Relaxed structures: GaAs0.25Sb0.75/In0.3125Al0.6875As on In0.28Al0.72As(001)

Each layer is strained to the substrate's lattice, and an alloy is one quasirandom cell.

Bulk GaAs0.25Sb0.75, strained in its (001) plane (4 As, 16 Ga and 12 Sb atoms), relaxed in r2SCAN+rVV10:
32
Lattice="8.1784 0 0 0 8.1784 0 0 0 12.358" pbc="T T T"
Ga 0 3.993 0.689
Ga 4.087 3.979 0.711
Ga 0.083 0.092 0.783
Ga 3.998 0.105 0.801
As 2.026 0.065 2.289
Sb 6.144 0.051 2.301
Sb 6.149 4.035 2.293
Sb 2.029 4.054 2.287
Ga 2.04 6.24 3.721
Ga 6.131 6.132 3.814
Ga 1.962 1.968 3.853
Ga 6.232 2.043 3.951
As 0.029 2.028 5.378
Sb 4.074 2.031 5.386
Sb 0.02 6.147 5.374
Sb 4.064 6.15 5.379
Ga 0.002 0.105 6.885
Ga 0.018 3.98 6.867
Ga 4.09 0.014 6.981
Ga 4.075 4.077 6.96
Sb 2.023 0.053 8.522
Sb 6.158 0.053 8.52
Sb 2.023 4.029 8.525
Sb 6.156 4.033 8.522
Ga 2.027 6.131 10.01
Ga 6.149 6.145 10.033
Ga 2.044 2.04 10.209
Ga 6.133 2.025 10.227
As 0.014 2.02 11.619
As 4.072 2.02 11.619
Sb 0.014 6.153 11.612
Sb 4.073 6.15 11.606

Bulk In0.3125Al0.6875As, strained in its (001) plane (11 Al, 16 As and 5 In atoms), relaxed in r2SCAN+rVV10:
32
Lattice="8.1784 0 0 0 8.1784 0 0 0 11.6047" pbc="T T T"
In 0.008 4.124 0.73
Al 4.085 4.123 0.725
In 0.011 8.141 0.725
In 4.081 8.146 0.72
As 6.035 4.202 2.197
As 2.144 4.09 2.266
As 6.135 8.073 2.288
As 2.047 0.003 2.357
Al 2.059 2.063 3.705
In 6.12 2.069 3.705
Al 2.06 6.118 3.699
Al 6.12 6.115 3.702
As 4.101 6.132 5.103
As 8.168 6.119 5.082
As 3.991 2.046 5.213
As 0.097 2.053 5.191
Al 4.092 4.119 6.527
Al 8.175 4.117 6.526
Al 4.091 8.148 6.529
Al 8.175 8.146 6.527
As 6.131 4.088 7.929
As 2.045 4.199 7.866
As 2.054 8.07 7.888
As 6.12 0 7.951
Al 6.115 6.119 9.349
In 2.066 2.059 9.354
Al 6.113 2.059 9.356
Al 2.061 6.119 9.354
As 0.009 6.131 10.677
As 8.08 2.044 10.79
As 4.077 6.034 10.768
As 4.187 2.143 10.88

A superlattice of the two layers (15 Al, 30 As, 24 Ga, 9 In and 18 Sb atoms), relaxed in r2SCAN:
96
Lattice="8.1784 0 0 0 8.1784 0 0 0 35.9644" pbc="T T T"
Ga 0.031 4.111 0.731
Ga 4.056 4.083 0.789
Ga 0.102 8.161 0.782
Ga 3.978 0.007 0.866
As 2.009 0.004 2.338
Sb 6.159 0.012 2.307
Sb 6.158 4.069 2.309
Sb 2.018 4.102 2.37
Ga 1.955 1.955 3.848
Ga 2.033 6.246 3.826
Ga 6.24 2.038 3.924
Ga 6.135 6.131 3.866
As 0.024 2.024 5.378
Sb 4.081 2.025 5.371
Sb 0.005 6.147 5.437
Sb 4.076 6.152 5.433
Ga 8.176 0.118 6.907
Ga 0.015 3.964 6.885
Ga 4.096 0.031 6.999
Ga 4.078 4.057 6.973
Sb 2.023 0.059 8.529
Sb 6.159 0.061 8.535
Sb 2.023 4.022 8.536
Sb 6.157 4.027 8.534
Ga 2.026 6.134 10.014
Ga 6.156 6.147 10.036
Ga 2.039 2.036 10.218
Ga 6.136 2.026 10.231
As 0.009 2.013 11.623
As 4.076 2.022 11.602
Sb 0.014 6.161 11.624
Sb 4.078 6.152 11.601
Ga 4.095 3.973 13.047
Ga 8.172 3.988 13.037
Ga 4.007 0.117 13.138
Ga 0.071 0.101 13.166
As 2.049 0.094 14.629
Sb 2.037 4.039 14.606
Sb 6.142 4.022 14.639
Sb 6.117 0.067 14.679
Ga 2.071 6.241 15.991
Ga 1.989 1.984 16.216
Ga 6.09 6.121 16.151
Ga 6.212 2.058 16.343
Sb 0.045 6.157 17.588
As 0.046 2.024 17.704
Sb 4.021 6.061 17.708
Sb 4.062 2.111 17.809
In 0.064 4.049 19.345
In 0.039 0.04 19.386
Al 4.029 4.117 19.475
In 4.056 8.141 19.489
As 6.073 4.183 20.823
As 2.107 4.082 21.003
As 6.168 8.095 20.964
As 2.016 0.008 21.094
Al 6.145 6.107 22.342
Al 2.052 2.059 22.432
In 6.124 2.082 22.389
Al 2.035 6.119 22.409
As 4.118 6.128 23.751
As 8.151 6.114 23.777
As 4.001 2.048 23.901
As 0.085 2.055 23.893
Al 4.098 4.126 25.195
Al 8.17 4.116 25.214
Al 4.099 8.139 25.193
Al 8.168 8.144 25.21
As 2.051 4.2 26.53
As 6.128 4.089 26.601
As 2.059 8.068 26.552
As 6.117 8.176 26.623
In 2.069 2.06 28.018
Al 6.114 2.059 28.018
Al 2.062 6.117 28.014
Al 6.116 6.118 28.008
As 0.007 6.125 29.327
As 4.082 6.03 29.414
As 8.077 2.047 29.452
As 4.196 2.146 29.538
Al 4.1 4.129 30.978
In 8.17 4.131 30.998
In 0.006 8.132 30.976
In 4.087 8.14 30.959
As 2.152 4.098 32.491
As 6.026 4.215 32.487
As 6.128 8.052 32.538
As 2.054 8.176 32.582
In 6.114 2.046 33.944
Al 2.065 2.066 33.899
Al 2.076 6.117 33.92
Al 6.104 6.134 34.002
As 0.031 6.134 35.298
As 0.119 2.047 35.371
As 3.967 2.029 35.421
As 4.057 6.15 35.392
